Relaxed crystal structures

Ta3Ga2C2 (R-3m), relaxed in r2SCAN:
{"group": "R-3m", "cell": {"a": 3.106, "c": 35.131}, "sites": [["Ta", "3a", 0, 0, 0], ["Ta", "6c", 0, 0, 0.4052], ["C", "6c", 0, 0, 0.2956], ["Ga", "6c", 0, 0, 0.1354]]}

Ta3Ga2C2 (P-3m1), relaxed in r2SCAN:
{"group": "P-3m1", "cell": {"a": 3.102, "c": 11.888}, "sites": [["Ta", "1a", 0, 0, 0], ["C", "2d", "1/3", "2/3", 0.1108], ["Ta", "2d", "2/3", "1/3", 0.2149], ["Ga", "2c", 0, 0, 0.3971]]}

Ta3Ge2C2 (R-3m), relaxed in r2SCAN:
{"group": "R-3m", "cell": {"a": 3.128, "c": 34.061}, "sites": [["Ta", "3a", 0, 0, 0], ["Ta", "6c", 0, 0, 0.4081], ["C", "6c", 0, 0, 0.2951], ["Ge", "6c", 0, 0, 0.1364]]}

Ta6In3C4 (P-6m2), relaxed in r2SCAN:
{"group": "P-6m2", "cell": {"a": 3.138, "c": 22.58}, "sites": [["In", "1a", 0, 0, 0], ["Ta", "2i", "2/3", "1/3", 0.1071], ["C", "2h", "1/3", "2/3", 0.1613], ["Ta", "2g", 0, 0, 0.2194], ["C", "2i", "2/3", "1/3", 0.2772], ["Ta", "2h", "1/3", "2/3", 0.3309], ["In", "2g", 0, 0, 0.4374]]}

Ta6Sn3C4 (P-6m2), relaxed in r2SCAN:
{"group": "P-6m2", "cell": {"a": 3.149, "c": 23.675}, "sites": [["Sn", "1a", 0, 0, 0], ["Ta", "2i", "2/3", "1/3", 0.0998], ["C", "2h", "1/3", "2/3", 0.1512], ["Ta", "2g", 0, 0, 0.2065], ["C", "2i", "2/3", "1/3", 0.2615], ["Ta", "2h", "1/3", "2/3", 0.3123], ["Sn", "2g", 0, 0, 0.4184]]}

Ta3In3C2 (P-3m1), relaxed in r2SCAN:
{"group": "P-3m1", "cell": {"a": 3.155, "c": 15.731}, "sites": [["Ta", "1a", 0, 0, 0], ["C", "2d", "1/3", "2/3", 0.0834], ["Ta", "2d", "2/3", "1/3", 0.1586], ["In", "2c", 0, 0, 0.313], ["In", "1b", 0, 0, 0.5]]}

Ta3Cu2C2 (R-3m), relaxed in r2SCAN:
{"group": "R-3m", "cell": {"a": 3.125, "c": 31.956}, "sites": [["Ta", "3a", 0, 0, 0], ["Ta", "6c", 0, 0, 0.4119], ["C", "6c", 0, 0, 0.2918], ["Cu", "6c", 0, 0, 0.1411]]}

Ta6In3C4 (P-6m2), relaxed in PBEsol:
{"group": "P-6m2", "cell": {"a": 3.121, "c": 22.453}, "sites": [["In", "1a", 0, 0, 0], ["Ta", "2i", "2/3", "1/3", 0.107], ["C", "2h", "1/3", "2/3", 0.161], ["Ta", "2g", 0, 0, 0.2193], ["C", "2i", "2/3", "1/3", 0.2773], ["Ta", "2h", "1/3", "2/3", 0.3307], ["In", "2g", 0, 0, 0.4375]]}

Ta6In3C4 (R3m), relaxed in r2SCAN:
{"group": "R3m", "cell": {"a": 3.154, "c": 67.309}, "sites": [["In", "3a", 0, 0, 0], ["Ta", "3a", 0, 0, 0.3691], ["C", "3a", 0, 0, 0.7205], ["Ta", "3a", 0, 0, 0.0716], ["In", "3a", 0, 0, 0.4406], ["In", "3a", 0, 0, 0.4825], ["Ta", "3a", 0, 0, 0.1851], ["C", "3a", 0, 0, 0.8691], ["Ta", "3a", 0, 0, 0.5547], ["C", "3a", 0, 0, 0.2412], ["Ta", "3a", 0, 0, 0.9276], ["C", "3a", 0, 0, 0.6131], ["Ta", "3a", 0, 0, 0.2973]]}

Ta6In3C4 (R-3m), relaxed in r2SCAN:
{"group": "R-3m", "cell": {"a": 3.148, "c": 69.548}, "sites": [["In", "3a", 0, 0, 0], ["In", "6c", 0, 0, 0.0422], ["Ta", "6c", 0, 0, 0.4107], ["C", "6c", 0, 0, 0.7609], ["Ta", "6c", 0, 0, 0.1128], ["C", "6c", 0, 0, 0.4653], ["Ta", "6c", 0, 0, 0.8163]]}
